Relaxed point defects in Ba2ZrS2Se2 (I4/mmm)

Each is one defect in a periodic cell, named by the atoms that it adds and removes. Nearby atoms may have rearranged, and its site needn't be the most stable one. Unless it was free, the lattice is the bulk crystal's, which may come from another functional.

One S vacancy (Ba16S15Se16Zr8, charge +2), loosely relaxed in r2SCAN:
55
Lattice="-9.9871 0 0 0 -9.9871 0 -4.9935 -4.9935 16.4713" pbc="T T T"
S -7.516 -5.148 -0.001
Ba -7.408 -2.496 2.326
Ba -2.58 -2.495 2.325
Ba -7.352 -7.501 2.398
Ba -2.635 -7.479 2.397
Se -10.001 -9.704 2.583
Se -9.976 -5.292 2.582
Se -4.992 -10.04 2.699
Se -4.998 -4.94 2.699
Se -7.523 -2.498 5.48
Se -2.458 -2.504 5.479
Se -7.473 -7.498 5.563
Se -2.513 -7.492 5.562
Ba -9.989 -9.958 5.938
Ba -9.984 -5.031 5.939
Ba -4.99 -9.986 5.988
Ba -4.993 -4.998 5.986
S -7.49 -9.99 8.233
S -2.497 -9.99 8.232
S -7.49 -4.996 8.233
S -2.497 -4.996 8.232
S -9.987 -2.499 8.189
Zr -7.501 -2.498 8.192
S -4.994 -2.498 8.212
Zr -2.488 -2.5 8.19
Zr -12.493 -7.492 8.273
S -9.987 -7.494 8.252
Zr -7.48 -7.494 8.274
S -4.993 -7.492 8.277
Ba -9.99 -9.992 10.479
Ba -4.992 -10.022 10.527
Ba -9.987 -4.993 10.477
Ba -4.997 -4.961 10.526
Se -12.468 -12.487 10.901
Se -7.508 -12.481 10.903
Se -12.522 -7.488 10.984
Se -7.458 -7.495 10.985
Se -9.988 -9.937 13.767
Se -9.983 -5.049 13.767
Se -4.978 -10.287 13.883
Se -5.003 -4.715 13.882
Ba -12.346 -12.495 14.066
Ba -7.625 -12.475 14.067
Ba -12.402 -7.493 14.139
Ba -7.57 -7.493 14.139
Zr -9.981 -14.957 16.468
S -12.521 -14.796 16.466
S -7.463 -14.83 16.466
S -9.981 -12.483 16.467
S -7.454 -10.148 16.468
Zr -9.994 -10.01 16.468
Zr -4.992 -9.89 16.469
S -14.971 -7.491 16.469
S -9.991 -7.489 16.467
Zr -4.993 -5.093 16.468

One S vacancy (Ba16S15Se16Zr8, charge +1, atomic moments summing to 0.6 μB), loosely relaxed in r2SCAN:
55
Lattice="-9.9871 0 0 0 -9.9871 0 -4.9935 -4.9935 16.4713" pbc="T T T"
Ba -7.413 -2.501 2.269
Ba -2.575 -2.49 2.268
Ba -7.349 -7.493 2.357
Ba -2.641 -7.485 2.359
Se -9.994 -9.7 2.603
Se -9.984 -5.287 2.604
Se -4.994 -10.032 2.719
Se -4.996 -4.945 2.719
Se -7.521 -2.499 5.487
Se -2.46 -2.502 5.486
Se -7.47 -7.497 5.565
Se -2.515 -7.493 5.565
Ba -9.988 -9.951 5.916
Ba -9.985 -5.037 5.917
Ba -4.991 -9.981 5.971
Ba -4.992 -5.003 5.97
S -7.49 -9.99 8.233
S -2.497 -9.99 8.232
S -7.49 -4.996 8.233
S -2.497 -4.996 8.233
S -9.987 -2.499 8.184
Zr -7.5 -2.499 8.191
S -4.993 -2.498 8.21
Zr -2.487 -2.5 8.19
Zr -12.493 -7.493 8.274
S -9.987 -7.494 8.254
Zr -7.481 -7.493 8.274
S -4.994 -7.493 8.281
Ba -9.989 -9.997 10.494
Ba -4.993 -10.028 10.549
Ba -9.988 -4.989 10.494
Ba -4.996 -4.954 10.548
Se -12.466 -12.486 10.9
Se -7.51 -12.483 10.901
Se -12.521 -7.489 10.979
Se -7.459 -7.492 10.979
Se -9.986 -9.943 13.744
Se -9.984 -5.044 13.745
Se -4.986 -10.284 13.862
Se -4.995 -4.711 13.86
Ba -12.339 -12.49 14.106
Ba -7.63 -12.482 14.107
Ba -12.405 -7.497 14.195
Ba -7.566 -7.487 14.196
Zr -9.99 -14.963 16.467
S -12.508 -14.852 16.467
S -7.463 -14.856 16.467
S -9.983 -12.484 16.468
S -12.509 -10.116 16.469
S -7.466 -10.109 16.469
Zr -9.984 -10.004 16.467
Zr -5.002 -9.882 16.469
S -14.975 -7.492 16.468
S -9.989 -7.49 16.468
Zr -14.971 -5.102 16.467

One Se vacancy (Ba16S16Se15Zr8, charge +2), loosely relaxed in r2SCAN:
55
Lattice="-9.9871 0 0 0 -9.9871 0 -4.9935 -4.9935 16.4713" pbc="T T T"
Zr -4.991 -9.988 0.045
Zr -9.987 -4.995 0.044
S -7.555 -9.981 0.189
S -2.43 -9.995 0.203
S -9.986 -7.558 0.198
S -9.986 -2.433 0.191
Ba -7.366 -7.367 2.292
Ba -2.62 -7.366 2.284
Ba -7.367 -2.62 2.282
Ba -2.621 -2.621 2.293
Se -5.002 -9.983 2.714
Se -9.989 -4.991 2.714
Se -4.997 -4.994 2.707
Se -7.559 -7.557 5.493
Se -2.431 -7.557 5.492
Se -7.554 -2.434 5.492
Se -2.432 -2.43 5.494
Ba -4.995 -9.988 5.95
Ba -9.99 -4.992 5.95
Ba -4.995 -4.992 5.956
Ba -9.99 -9.987 6.1
Zr -7.494 -7.489 8.232
S -4.996 -7.491 8.17
Zr -2.499 -7.49 8.227
S -7.496 -4.993 8.172
S -2.498 -4.993 8.171
Zr -7.494 -2.495 8.227
S -4.996 -2.494 8.173
Zr -2.5 -2.495 8.232
S -9.99 -12.485 8.263
S -12.488 -9.986 8.265
S -7.49 -9.986 8.264
S -9.989 -7.488 8.266
Ba -4.997 -4.992 10.388
Ba -9.991 -9.986 10.504
Ba -4.997 -9.985 10.532
Ba -9.99 -4.992 10.533
Se -12.514 -12.512 10.939
Se -7.465 -12.51 10.936
Se -12.518 -7.458 10.936
Se -7.464 -7.461 10.939
Se -9.985 -9.99 13.738
Se -4.995 -4.994 13.651
Se -4.994 -9.991 13.835
Se -9.981 -4.996 13.836
Ba -12.452 -12.457 14.16
Ba -7.525 -12.449 14.153
Ba -12.449 -7.527 14.155
Ba -7.518 -7.522 14.159
Zr -4.994 -4.995 16.121
S -9.981 -12.478 16.449
S -12.477 -9.989 16.449
Zr -9.987 -9.988 16.381
S -7.497 -9.988 16.447
S -9.991 -7.498 16.447

One Ba vacancy (Ba15S16Se16Zr8, charge -2), loosely relaxed in r2SCAN:
55
Lattice="-9.9871 0 0 0 -9.9871 0 -4.9935 -4.9935 16.4713" pbc="T T T"
S -4.994 -7.495 0.003
S -7.491 -4.996 0.003
S -2.493 -4.995 0.006
S -4.992 -2.497 0.005
Zr -9.987 -9.99 0.089
Ba -7.507 -7.509 2.325
Ba -2.484 -7.507 2.318
Ba -7.505 -2.486 2.32
Ba -2.48 -2.482 2.324
Se -9.987 -9.989 2.715
Se -4.995 -9.988 2.713
Se -9.987 -4.992 2.712
Se -4.994 -4.997 2.678
Se -7.371 -7.376 5.528
Se -2.617 -7.369 5.522
Se -7.369 -2.618 5.52
Se -2.61 -2.618 5.527
Ba -4.997 -9.989 5.98
Ba -9.989 -4.989 5.979
Ba -4.997 -4.991 6.014
S -7.438 -9.987 8.218
S -2.544 -9.987 8.21
Zr -7.505 -7.497 8.159
Zr -2.487 -7.501 8.156
S -9.986 -7.442 8.211
S -9.989 -2.551 8.215
Zr -7.51 -2.479 8.158
Zr -2.493 -2.483 8.165
S -4.995 -12.496 8.326
S -4.994 -7.485 8.324
S -12.493 -4.994 8.324
S -7.477 -4.996 8.324
Ba -9.991 -9.984 10.408
Ba -4.994 -9.986 10.482
Ba -9.99 -4.996 10.483
Ba -4.994 -4.997 10.51
Se -7.523 -12.453 10.959
Se -12.454 -12.448 10.959
Se -12.457 -7.521 10.962
Se -7.527 -7.521 10.955
Se -9.983 -9.991 13.752
Se -4.992 -9.992 13.755
Se -9.985 -5 13.756
Se -4.99 -4.997 13.773
Ba -12.483 -7.492 14.15
Ba -12.483 -12.487 14.152
Ba -7.487 -12.488 14.151
Ba -7.489 -7.493 14.151
S -4.993 -7.498 16.445
S -12.478 -4.996 16.448
S -7.496 -4.996 16.448
S -4.993 -12.48 16.452
Zr -9.986 -9.989 16.463
Zr -4.992 -9.989 16.458
Zr -9.986 -4.997 16.459

One interstitial S atom (Ba16S17Se16Zr8, charge -2), loosely relaxed in r2SCAN:
57
Lattice="-9.9871 0 0 0 -9.9871 0 -4.9935 -4.9935 16.4713" pbc="T T T"
Zr -9.948 -4.992 0.033
Zr -5.033 -4.994 0.032
S -2.496 -4.993 0.144
Ba -7.497 -7.57 2.24
Ba -7.488 -2.412 2.241
Ba -2.523 -7.439 2.383
Ba -2.481 -2.541 2.382
Se -9.522 -4.979 2.576
Se -5.466 -5.004 2.578
Se -9.979 -9.981 2.707
Se -5.006 -9.983 2.707
S -2.495 -4.989 4.117
Se -7.491 -7.499 5.525
Se -7.49 -2.485 5.524
Se -2.509 -7.958 5.658
Se -2.483 -2.028 5.657
Ba -10.033 -4.972 5.85
Ba -4.946 -5.014 5.849
Ba -9.905 -9.981 5.992
Ba -5.078 -9.99 5.995
S -2.498 -4.993 8.088
Zr -2.5 -12.444 8.201
S -9.984 -7.483 8.237
Zr -7.494 -7.468 8.244
Zr -2.502 -7.528 8.203
Zr -7.493 -2.512 8.245
S -5.001 -2.502 8.239
S -9.982 -12.479 8.259
S -7.492 -9.984 8.281
S -5.003 -7.485 8.259
S -7.495 -4.99 8.257
S -12.491 -9.986 8.63
Ba -10.031 -4.99 10.499
Ba -4.953 -4.991 10.498
Ba -9.958 -9.972 10.552
Ba -5.034 -9.991 10.553
Se -12.491 -12.62 10.974
Se -7.488 -12.496 10.954
Se -7.496 -7.469 10.953
Se -12.479 -7.348 10.975
Se -9.849 -9.979 13.729
Se -5.132 -9.989 13.731
Se -5.009 -4.989 13.748
Se -9.97 -4.997 13.75
Ba -12.491 -12.523 14.151
Ba -7.491 -12.443 14.208
Ba -12.474 -7.455 14.151
Ba -7.49 -7.53 14.207
S -12.484 -9.989 16.073
S -9.985 -12.489 16.446
S -4.992 -7.482 16.446
S -12.487 -4.992 16.425
S -7.492 -4.996 16.448
S -5.001 -12.488 16.466
S -9.983 -7.483 16.466
Zr -9.971 -4.992 16.459
Zr -5.015 -4.993 16.457

One interstitial Se atom (Ba16S16Se17Zr8, charge -2), loosely relaxed in r2SCAN:
57
Lattice="-9.9871 0 0 0 -9.9871 0 -4.9935 -4.9935 16.4713" pbc="T T T"
S -4.988 -2.49 -0.001
Zr -9.95 -4.991 0.054
Zr -5.034 -4.995 0.054
S -2.499 -4.991 0.162
Ba -7.502 -7.576 2.242
Ba -7.49 -2.407 2.245
Ba -2.524 -7.525 2.341
Ba -2.477 -2.45 2.344
Se -9.502 -4.977 2.583
Se -5.483 -5.004 2.582
Se -9.975 -9.984 2.7
Se -5.015 -9.982 2.7
Se -2.491 -4.986 4.115
Se -7.487 -7.51 5.536
Se -7.488 -2.477 5.535
Se -2.515 -7.98 5.642
Se -2.483 -2.006 5.647
Ba -9.943 -4.971 5.895
Ba -5.031 -5.019 5.891
Ba -9.903 -9.98 5.988
Ba -5.08 -9.991 5.992
S -2.498 -4.992 8.072
Zr -2.499 -12.443 8.176
S -9.982 -7.484 8.237
Zr -2.501 -7.529 8.175
S -5.003 -2.502 8.238
S -9.978 -12.476 8.263
Zr -7.493 -12.495 8.276
S -7.491 -9.984 8.281
Zr -7.495 -7.473 8.275
S -5.007 -7.486 8.262
S -7.494 -4.989 8.284
S -12.491 -9.985 8.626
Ba -10.046 -4.993 10.493
Ba -4.938 -4.988 10.495
Ba -9.975 -9.972 10.561
Ba -5.015 -9.991 10.562
Se -12.49 -12.617 10.971
Se -7.485 -12.492 10.964
Se -7.5 -7.473 10.963
Se -12.48 -7.352 10.971
Se -9.851 -9.981 13.733
Se -5.128 -9.989 13.732
Se -9.974 -4.997 13.745
Se -5.006 -4.985 13.744
Ba -12.494 -12.496 14.142
Ba -12.475 -7.481 14.146
Ba -7.485 -12.421 14.208
Ba -7.491 -7.55 14.207
S -12.484 -9.991 16.086
S -9.986 -12.495 16.441
S -4.992 -7.477 16.444
S -12.485 -4.992 16.419
Zr -9.977 -4.995 16.433
S -7.492 -4.997 16.419
Zr -5.009 -4.99 16.431
S -5.003 -12.489 16.464

One interstitial Ba atom (Ba17S16Se16Zr8, charge +2), loosely relaxed in r2SCAN:
57
Lattice="-9.9871 0 0 0 -9.9871 0 -4.9935 -4.9935 16.4713" pbc="T T T"
S -0.017 -7.486 0.004
S -4.972 -2.499 0.005
Zr -9.987 -4.991 0.053
Zr -4.994 -4.992 0.052
S -2.497 -4.997 0.524
Ba -2.506 -7.886 2.12
Ba -2.49 -2.098 2.119
Ba -7.495 -7.538 2.298
Ba -7.491 -2.445 2.298
Se -9.956 -9.982 2.647
Se -5.03 -9.985 2.646
Se -9.686 -4.981 2.804
Se -5.298 -5.002 2.803
Ba -2.497 -4.991 4.129
Se -2.509 -7.804 5.431
Se -2.488 -2.183 5.431
Se -7.493 -7.523 5.586
Se -7.489 -2.461 5.588
Ba -9.936 -9.983 5.935
Ba -5.048 -9.987 5.935
Ba -9.582 -4.983 6.113
Ba -5.401 -5.001 6.113
S -2.499 -4.99 7.684
S -9.992 -7.466 8.228
S -4.998 -7.47 8.246
Zr -2.5 -7.486 8.175
S -9.988 -2.514 8.246
S -4.993 -2.516 8.229
Zr -2.499 -2.492 8.175
S -12.485 -9.984 8.278
S -7.493 -9.984 8.298
Zr -7.492 -12.44 8.357
Zr -7.495 -7.525 8.356
S -7.493 -4.99 8.41
Ba -10.025 -4.996 10.523
Ba -4.96 -4.983 10.523
Ba -10.022 -9.986 10.553
Ba -4.965 -9.981 10.552
Se -12.488 -12.589 10.869
Se -12.487 -7.376 10.869
Se -7.486 -12.436 10.988
Se -7.502 -7.529 10.987
Se -10.027 -5.001 13.717
Se -4.952 -4.986 13.718
Se -9.883 -9.988 13.832
Se -5.094 -9.988 13.832
Ba -12.481 -12.455 14.151
Ba -7.484 -12.447 14.186
Ba -12.486 -7.518 14.151
Ba -7.497 -7.525 14.185
Zr -10.027 -4.993 16.349
S -7.491 -4.991 16.3
S -12.485 -9.983 16.433
Zr -14.943 -4.991 16.352
S -12.485 -4.998 16.406
S -9.975 -12.485 16.46
S -5.014 -7.488 16.458

One interstitial Zr atom (Ba16S16Se16Zr9, charge +4), relaxed in r2SCAN:
57
Lattice="-9.9871 0 0 0 -9.9871 0 -4.9935 -4.9935 16.4713" pbc="T T T"
S -7.49 -4.994 0.128
S -2.495 -4.995 0.77
Ba -2.501 -7.972 2.033
Ba -2.49 -2.016 2.03
Ba -7.492 -7.561 2.291
Ba -7.489 -2.426 2.291
Se -9.968 -9.985 2.629
Se -5.013 -9.988 2.63
Se -9.939 -4.975 2.85
Se -5.046 -5.01 2.85
Zr -2.499 -4.991 3.595
Se -2.492 -6.974 5.187
Se -2.502 -3.011 5.188
Se -7.493 -7.501 5.535
Se -7.489 -2.488 5.536
Ba -9.839 -9.985 5.891
Ba -5.143 -9.987 5.89
Ba -9.761 -4.995 6.121
Ba -5.221 -4.992 6.121
S -2.498 -9.985 7.756
Zr -7.491 -12.46 8.248
S -10.016 -12.445 8.157
S -4.969 -12.446 8.168
S -10.017 -7.523 8.169
Zr -7.495 -7.508 8.247
S -4.97 -7.528 8.159
S -7.494 -9.985 8.254
S -12.487 -4.991 8.29
S -7.492 -4.992 8.325
Zr -12.485 -12.456 8.412
Zr -12.488 -7.514 8.411
Ba -9.897 -9.991 10.517
Ba -5.09 -9.979 10.517
Ba -9.955 -4.991 10.483
Ba -5.031 -4.989 10.484
Se -7.492 -12.48 10.916
Se -12.488 -12.285 10.945
Se -12.488 -7.683 10.944
Se -7.495 -7.49 10.914
Se -10.097 -4.998 13.674
Se -4.879 -4.993 13.673
Se -9.827 -9.992 13.842
Se -5.151 -9.987 13.842
Ba -7.48 -12.521 14.094
Ba -7.5 -7.453 14.093
Ba -12.483 -12.457 14.211
Ba -12.483 -7.519 14.212
S -7.49 -4.992 16.182
Zr -10.03 -4.994 16.297
Zr -4.95 -4.994 16.297
S -9.957 -12.48 16.439
S -5.026 -7.495 16.437
S -12.484 -4.997 16.437
S -5.023 -12.476 16.453
Zr -9.966 -9.987 16.455
Zr -5.012 -9.988 16.454
S -9.954 -7.499 16.452

S in place of one Ba atom (Ba15S17Se16Zr8, charge +2), loosely relaxed in r2SCAN:
56
Lattice="-9.9871 0 0 0 -9.9871 0 -4.9935 -4.9935 16.4713" pbc="T T T"
Zr -5.043 -9.99 0.035
S -5.016 -7.493 0.01
Zr -5.006 -4.997 0.001
Zr -0.01 -4.994 0.029
S -5.021 -2.505 0.012
S -2.482 -0.014 0.008
S -9.993 -7.549 0.105
S -7.498 -5.006 0.076
S -9.993 -2.448 0.106
S -7.587 -9.992 0.195
Ba -2.535 -7.485 2.194
Ba -2.535 -2.513 2.205
Ba -7.478 -7.458 2.341
Ba -7.472 -2.542 2.339
Se -4.967 -9.987 2.717
Se -10.073 -4.996 2.732
Se -4.903 -4.998 2.741
Se -10.231 -9.994 3.266
S -10.95 -9.983 5.357
Se -2.248 -8.109 5.493
Se -7.426 -7.416 5.529
Se -7.423 -2.565 5.525
Se -2.25 -1.875 5.502
Ba -5.19 -9.977 5.965
Ba -9.765 -4.98 5.975
Ba -5.208 -4.986 5.966
S -2.504 -4.984 7.643
S -4.911 -7.488 8.127
S -4.908 -2.487 8.122
Zr -7.473 -12.452 8.183
Zr -7.476 -7.503 8.19
S -7.446 -9.98 8.257
S -9.954 -7.384 8.277
S -7.425 -4.987 8.295
S -9.949 -2.592 8.295
Zr -12.412 -12.473 8.414
Zr -12.413 -7.484 8.413
S -12.44 -9.979 8.492
Ba -9.844 -9.981 10.449
Ba -5.005 -4.983 10.356
Ba -5.02 -9.984 10.517
Ba -9.818 -4.99 10.555
Se -7.379 -12.462 10.942
Se -7.383 -7.497 10.943
Se -12.468 -12.713 10.975
Se -12.468 -7.244 10.973
Se -4.958 -4.999 13.599
Se -10.035 -9.993 13.742
Se -4.941 -9.992 13.813
Se -10.047 -5 13.823
Ba -12.439 -12.439 14.222
Ba -7.561 -12.428 14.156
Ba -12.436 -7.551 14.218
Ba -7.556 -7.551 14.155
Zr -5.031 -4.995 16.079
S -7.498 -9.993 16.422

S in place of one Ba atom (Ba15S17Se16Zr8, charge -2), loosely relaxed in r2SCAN:
56
Lattice="-9.9871 0 0 0 -9.9871 0 -4.9935 -4.9935 16.4713" pbc="T T T"
Zr -5.003 -5.043 0.037
S -2.494 -4.858 0.012
S -9.762 -2.525 0.007
S -5.155 -2.536 0.021
S -2.509 -0.209 0.021
Zr -5.032 -0.017 0.026
S -0.181 -7.551 0.129
S -7.488 -5.244 0.096
Zr -9.989 -5.01 0.064
Ba -2.562 -7.497 2.402
Ba -7.384 -2.683 2.386
Ba -2.58 -2.558 2.367
Ba -7.624 -7.603 2.451
Se -9.875 -10.569 2.569
Se -5.057 -10.031 2.728
Se -4.976 -5.038 2.732
Se -10.032 -4.947 2.746
S -10.137 -8.833 3.914
Se -7.259 -7.298 5.614
Se -2.721 -7.288 5.612
Se -7.361 -2.626 5.576
Se -2.608 -2.595 5.56
Ba -4.984 -9.965 6.024
Ba -9.977 -4.988 6.026
Ba -4.984 -4.953 6.09
Zr -7.496 -12.454 8.209
Zr -12.458 -12.448 8.188
S -7.426 -9.979 8.247
Zr -7.489 -7.485 8.205
Zr -2.483 -7.483 8.189
S -9.981 -7.431 8.245
S -2.536 -9.967 8.264
S -9.974 -2.536 8.26
S -4.98 -12.473 8.365
S -4.984 -7.478 8.432
S -12.472 -4.971 8.378
S -7.469 -4.98 8.401
Ba -9.979 -9.971 10.428
Ba -4.987 -9.982 10.541
Ba -9.973 -4.987 10.524
Ba -4.975 -4.973 10.5
Se -12.447 -12.44 10.985
Se -7.51 -12.425 11.003
Se -12.434 -7.501 10.995
Se -7.531 -7.538 11.004
Se -5.034 -5.027 13.724
Se -10.009 -10.006 13.786
Se -4.966 -10.044 13.833
Se -9.951 -5.032 13.785
Ba -12.433 -12.463 14.157
Ba -7.506 -12.48 14.172
Ba -12.449 -7.533 14.166
Ba -7.538 -7.536 14.167
Zr -5.022 -5.022 16.335
S -12.49 -14.797 16.381
S -9.791 -12.522 16.463

S in place of one Ba atom (Ba15S17Se16Zr8, charge -1, atomic moments summing to 0.6 μB), relaxed in r2SCAN:
56
Lattice="-9.9871 0 0 0 -9.9871 0 -4.9935 -4.9935 16.4713" pbc="T T T"
S -7.494 -5.193 0.044
Zr -5.005 -5.031 0
S -2.502 -4.859 0.013
S -5.147 -2.529 0.027
Zr -5.015 -0.016 0.041
Zr -9.995 -4.98 0.06
S -9.793 -2.478 0.088
S -2.492 -0.199 0.051
S -0.164 -7.525 0.153
Ba -7.543 -7.5 2.386
Ba -2.539 -7.465 2.38
Ba -7.393 -2.645 2.385
Ba -2.598 -2.587 2.366
Se -9.952 -10.442 2.696
Se -5.033 -10.007 2.734
Se -4.989 -5.059 2.723
Se -10.017 -4.928 2.742
S -10.045 -8.807 4.149
Se -7.354 -7.357 5.581
Se -2.621 -7.37 5.575
Se -7.339 -2.638 5.561
Se -2.631 -2.615 5.555
Ba -4.995 -9.998 6.019
Ba -9.978 -4.991 6.021
Ba -4.99 -4.998 6.058
Zr -7.5 -7.505 8.237
S -9.979 -2.551 8.238
Zr -7.496 -2.484 8.19
Zr -2.48 -2.483 8.178
S -7.427 -9.995 8.252
S -2.538 -9.989 8.259
Zr -12.46 -7.51 8.253
S -4.984 -7.486 8.315
S -9.983 -7.439 8.271
S -12.486 -5.001 8.337
S -4.985 -12.492 8.364
S -7.469 -5.001 8.363
Ba -9.979 -10.01 10.411
Ba -4.989 -10.007 10.527
Ba -9.978 -4.976 10.517
Ba -4.986 -4.986 10.475
Se -12.447 -12.477 10.972
Se -7.515 -12.463 10.983
Se -12.479 -7.511 10.985
Se -7.491 -7.534 10.98
Se -5.019 -4.995 13.721
Se -10.002 -9.998 13.764
Se -4.978 -10.007 13.834
Se -9.972 -5.039 13.8
Ba -12.432 -12.474 14.155
Ba -7.507 -12.459 14.169
Ba -12.46 -7.535 14.18
Ba -7.542 -7.523 14.174
Zr -5.014 -4.983 16.307
S -12.498 -14.813 16.459
S -9.81 -12.512 16.461

S in place of one Zr atom (Ba16S17Se16Zr7, charge -2), loosely relaxed in r2SCAN:
56
Lattice="-9.9871 0 0 0 -9.9871 0 -4.9935 -4.9935 16.4713" pbc="T T T"
S -4.962 -7.495 0.01
S -7.5 -4.953 0.007
Zr -4.997 -4.992 0.115
S -2.504 -9.953 0.21
S -9.96 -2.49 0.17
Ba -7.648 -7.648 2.207
Ba -2.309 -7.58 2.279
Ba -2.412 -2.407 2.293
Ba -7.59 -2.301 2.274
Se -4.975 -9.992 2.724
Se -9.992 -4.958 2.716
Se -4.985 -4.981 2.736
Se -9.953 -9.951 2.957
Se -7.453 -7.454 5.522
Se -2.521 -7.448 5.554
Se -7.448 -2.525 5.553
Se -2.521 -2.522 5.56
Ba -4.985 -9.991 5.918
Ba -9.993 -4.983 5.916
Ba -4.988 -4.987 5.931
Ba -9.991 -9.99 6.012
Zr -7.494 -12.481 8.241
S -7.482 -9.988 8.229
S -2.516 -9.984 8.23
Zr -12.484 -7.493 8.243
S -9.989 -7.479 8.229
Zr -7.497 -7.493 8.189
S -4.995 -7.51 8.245
S -7.508 -4.996 8.244
S -9.986 -2.518 8.227
Zr -12.484 -12.485 8.266
S -4.994 -12.478 8.264
S -12.481 -4.993 8.262
Ba -5.016 -5.017 10.395
Ba -4.996 -9.986 10.536
Ba -9.986 -4.994 10.538
Ba -9.996 -9.994 10.553
Se -7.513 -12.46 10.943
Se -12.439 -12.437 10.941
Se -12.459 -7.509 10.943
Se -7.505 -7.505 10.911
Se -4.727 -4.771 13.412
Se -5.012 -9.899 13.729
Se -9.875 -5.017 13.733
Se -10.02 -10.029 13.761
Ba -7.654 -7.666 14.151
Ba -12.479 -12.483 14.259
Ba -7.43 -12.527 14.253
Ba -12.519 -7.426 14.251
S -5.718 -5.706 15.582
S -5.004 -12.493 16.423
Zr -4.998 -10.112 16.44
S -12.491 -5.001 16.427
Zr -10.107 -4.995 16.445
S -7.509 -9.987 16.462
S -9.984 -7.508 16.459

S in place of one Zr atom (Ba16S17Se16Zr7, charge -1, atomic moments summing to 0.7 μB), loosely relaxed in r2SCAN:
56
Lattice="-9.9871 0 0 0 -9.9871 0 -4.9935 -4.9935 16.4713" pbc="T T T"
S -4.914 -7.502 0.023
S -7.508 -4.894 0.024
S -2.41 -9.923 0.214
Zr -5.013 -5.007 0.152
S -9.937 -2.387 0.171
Ba -7.623 -7.624 2.215
Ba -2.267 -7.54 2.313
Ba -2.415 -2.41 2.317
Ba -7.555 -2.26 2.308
Se -4.887 -9.978 2.684
Se -4.983 -4.981 2.746
Se -9.985 -4.873 2.676
Se -9.918 -9.915 2.951
Se -7.448 -7.45 5.503
Se -2.517 -7.458 5.556
Se -7.454 -2.525 5.555
Se -2.517 -2.519 5.567
Ba -4.97 -9.996 5.921
Ba -9.993 -4.969 5.918
Ba -10 -9.998 6.011
Ba -4.988 -4.988 5.953
Zr -7.494 -12.485 8.246
S -7.485 -9.992 8.219
Zr -12.485 -7.494 8.247
S -9.99 -7.481 8.221
Zr -7.499 -7.498 8.156
S -4.997 -7.509 8.245
S -7.507 -4.999 8.248
Zr -12.493 -12.493 8.275
S -4.998 -12.488 8.263
S -2.52 -9.991 8.253
S -12.49 -4.997 8.263
S -9.992 -2.524 8.253
Ba -5.034 -5.036 10.42
Ba -10.015 -10.013 10.517
Ba -5.003 -9.986 10.523
Ba -9.986 -5.002 10.526
Se -7.509 -7.51 10.887
Se -12.49 -12.487 10.971
Se -7.495 -12.463 10.959
Se -12.464 -7.488 10.958
Se -4.742 -4.792 13.544
Se -10.076 -10.085 13.747
Se -5.017 -9.856 13.736
Se -9.831 -5.026 13.741
Ba -7.794 -7.811 14.032
Ba -7.462 -12.488 14.246
Ba -12.481 -7.46 14.243
Ba -12.452 -12.451 14.276
S -5.894 -5.874 15.497
S -4.979 -12.48 16.413
Zr -5.017 -10.117 16.421
S -12.477 -4.98 16.415
Zr -10.112 -5.015 16.425
S -7.509 -9.951 16.457
S -9.942 -7.508 16.459

Se in place of one Ba atom (Ba15S16Se17Zr8, charge +2), relaxed in r2SCAN:
56
Lattice="-9.9871 0 0 0 -9.9871 0 -4.9935 -4.9935 16.4713" pbc="T T T"
Zr -5.042 -9.984 0.04
S -5.013 -7.487 0.014
Zr -9.992 -4.989 0.024
Zr -5 -4.99 0.011
S -5.015 -2.5 0.017
S -2.48 -0.005 0.004
S -9.986 -7.541 0.089
S -7.492 -4.999 0.076
S -9.989 -2.446 0.087
S -7.583 -9.988 0.191
Ba -2.52 -7.483 2.191
Ba -2.518 -2.501 2.199
Ba -7.477 -7.456 2.342
Ba -7.472 -2.536 2.338
Se -4.953 -9.983 2.721
Se -10.062 -4.991 2.726
Se -4.896 -4.992 2.745
Se -10.124 -9.987 3.182
Se -10.838 -9.975 5.409
Se -2.246 -8.021 5.49
Se -7.447 -7.432 5.532
Se -7.441 -2.566 5.525
Se -2.25 -1.949 5.496
Ba -5.169 -9.98 5.97
Ba -9.791 -4.992 5.975
Ba -5.225 -4.995 5.969
S -2.524 -4.989 7.669
S -4.926 -7.497 8.133
S -4.924 -2.491 8.122
Zr -7.488 -12.461 8.182
Zr -7.489 -7.512 8.2
S -7.462 -9.988 8.252
S -9.967 -7.389 8.292
S -7.439 -4.995 8.294
S -9.964 -2.601 8.298
Zr -12.429 -12.484 8.413
Zr -12.429 -7.48 8.416
S -12.445 -9.982 8.453
Ba -5.018 -4.984 10.363
Ba -9.864 -9.991 10.453
Ba -5.03 -9.993 10.513
Ba -9.833 -4.994 10.562
Se -7.396 -12.468 10.943
Se -7.395 -7.506 10.947
Se -12.483 -12.7 10.975
Se -12.484 -7.26 10.976
Se -4.954 -4.995 13.601
Se -10.032 -9.988 13.749
Se -4.938 -9.988 13.809
Se -10.046 -4.996 13.828
Ba -12.439 -12.437 14.22
Ba -7.56 -12.424 14.156
Ba -12.436 -7.545 14.221
Ba -7.553 -7.549 14.162
Zr -5.03 -4.991 16.08
S -7.494 -9.991 16.424
